Relaxed crystal structures

CsAsSe2 (P21/c), relaxed in r2SCAN:
{"group": "P2_1/c", "cell": {"a": 7.82, "b": 10.053, "c": 7.113, "beta": 99.38}, "sites": [["Cs", "4e", 0.3254, 0.4273, 0.221], ["As", "4e", 0.8862, 0.3409, 0.3324], ["Se", "4e", 0.8082, 0.5638, 0.2992], ["Se", "4e", 0.6936, 0.2507, 0.0401]]}

RbAsSe2 (P21/c), relaxed in r2SCAN:
{"group": "P2_1/c", "cell": {"a": 7.027, "b": 14.941, "c": 10.96, "beta": 114.93}, "sites": [["Rb", "4e", 0.1797, 0.2046, 0.0423], ["Rb", "4e", 0.2864, 0.6027, 0.0653], ["As", "4e", 0.0246, 0.5091, 0.328], ["As", "4e", 0.4283, 0.5656, 0.6679], ["Se", "4e", 0.1748, 0.0905, 0.363], ["Se", "4e", 0.2048, 0.1085, 0.755], ["Se", "4e", 0.3027, 0.6183, 0.4347], ["Se", "4e", 0.331, 0.686, 0.764]]}

CsAsSe2 (C2/c), relaxed in r2SCAN:
{"group": "C2/c", "cell": {"a": 24.904, "b": 10.4, "c": 9.733, "beta": 105.54}, "sites": [["Cs", "4e", 0, 0.0323, 0.25], ["Cs", "4e", 0, 0.556, 0.25], ["Cs", "8f", 0.1909, 0.0801, 0.8124], ["As", "8f", 0.1117, 0.3207, 0.1435], ["As", "8f", 0.1604, 0.3626, 0.5429], ["Se", "8f", 0.0704, 0.288, 0.498], ["Se", "8f", 0.0981, 0.1164, 0.046], ["Se", "8f", 0.1539, 0.4108, 0.9663], ["Se", "8f", 0.1954, 0.2918, 0.3435]]}

CsSbSe2 (C2/c), relaxed in r2SCAN:
{"group": "C2/c", "cell": {"a": 25.109, "b": 10.596, "c": 10.022, "beta": 102.92}, "sites": [["Cs", "4e", 0, 0.006, 0.25], ["Cs", "4e", 0, 0.5572, 0.25], ["Cs", "8f", 0.1987, 0.0734, 0.8369], ["Sb", "8f", 0.1079, 0.3011, 0.1432], ["Sb", "8f", 0.1545, 0.3629, 0.5398], ["Se", "8f", 0.0584, 0.2907, 0.4741], ["Se", "8f", 0.1026, 0.0811, 0.0568], ["Se", "8f", 0.1521, 0.4009, 0.9516], ["Se", "8f", 0.1974, 0.284, 0.3388]]}

BaGeSe2 (Pbcm), relaxed in r2SCAN:
{"group": "Pbcm", "cell": {"a": 7.934, "b": 9.259, "c": 6.959}, "sites": [["Ba", "4d", 0.1645, 0.0623, 0.25], ["Ge", "4d", 0.3945, 0.6219, 0.25], ["Se", "4c", 0.7745, 0.25, 0], ["Se", "4d", 0.2094, 0.4084, 0.25]]}

CsSbSe2 (P-3m1), relaxed in r2SCAN:
{"group": "P-3m1", "cell": {"a": 12.234, "c": 8.439}, "sites": [["Cs", "6i", 0.1908, 0.8092, 0.1598], ["Sb", "6i", 0.7726, 0.2274, 0.3472], ["Se", "6i", 0.5571, 0.4429, 0.1902], ["Se", "6i", 0.8788, 0.1212, 0.2331]]}

CsSbSe2 (C2/m), no spin, relaxed in r2SCAN:
{"group": "C2/m", "cell": {"a": 20.604, "b": 12.232, "c": 7.856, "beta": 104.74}, "sites": [["Cs", "4i", 0.2136, 0, 0.1538], ["Cs", "8j", 0.0809, 0.2848, 0.8315], ["Sb", "4i", 0.1702, 0, 0.5989], ["Sb", "8j", 0.1602, 0.3493, 0.3967], ["Se", "4i", 0.0841, 0, 0.7635], ["Se", "4i", 0.4197, 0, 0.7924], ["Se", "8j", 0.0907, 0.1845, 0.2997], ["Se", "8j", 0.25, 0.1666, 0.7816]]}

CsSbSe2 (P21/c), relaxed in r2SCAN:
{"group": "P2_1/c", "cell": {"a": 7.467, "b": 15.527, "c": 11.653, "beta": 115.17}, "sites": [["Cs", "4e", 0.2024, 0.2097, 0.0433], ["Cs", "4e", 0.2792, 0.611, 0.0607], ["Sb", "4e", 0.0214, 0.5072, 0.3258], ["Sb", "4e", 0.4213, 0.5615, 0.6594], ["Se", "4e", 0.1846, 0.0884, 0.3685], ["Se", "4e", 0.2082, 0.1091, 0.7503], ["Se", "4e", 0.3029, 0.6236, 0.4287], ["Se", "4e", 0.3086, 0.6805, 0.7567]]}

CsSbSe2 (P-1), no spin, relaxed in r2SCAN:
{"group": "P-1", "cell": {"a": 7.3, "b": 7.239, "c": 7.24, "alpha": 105.34, "beta": 111.81, "gamma": 98.05}, "sites": [["Cs", "2i", 0.3496, 0.6683, 0.2252], ["Sb", "2i", 0.9208, 0.0705, 0.2418], ["Se", "2i", 0.262, 0.1529, 0.2183], ["Se", "2i", 0.8907, 0.7378, 0.308]]}
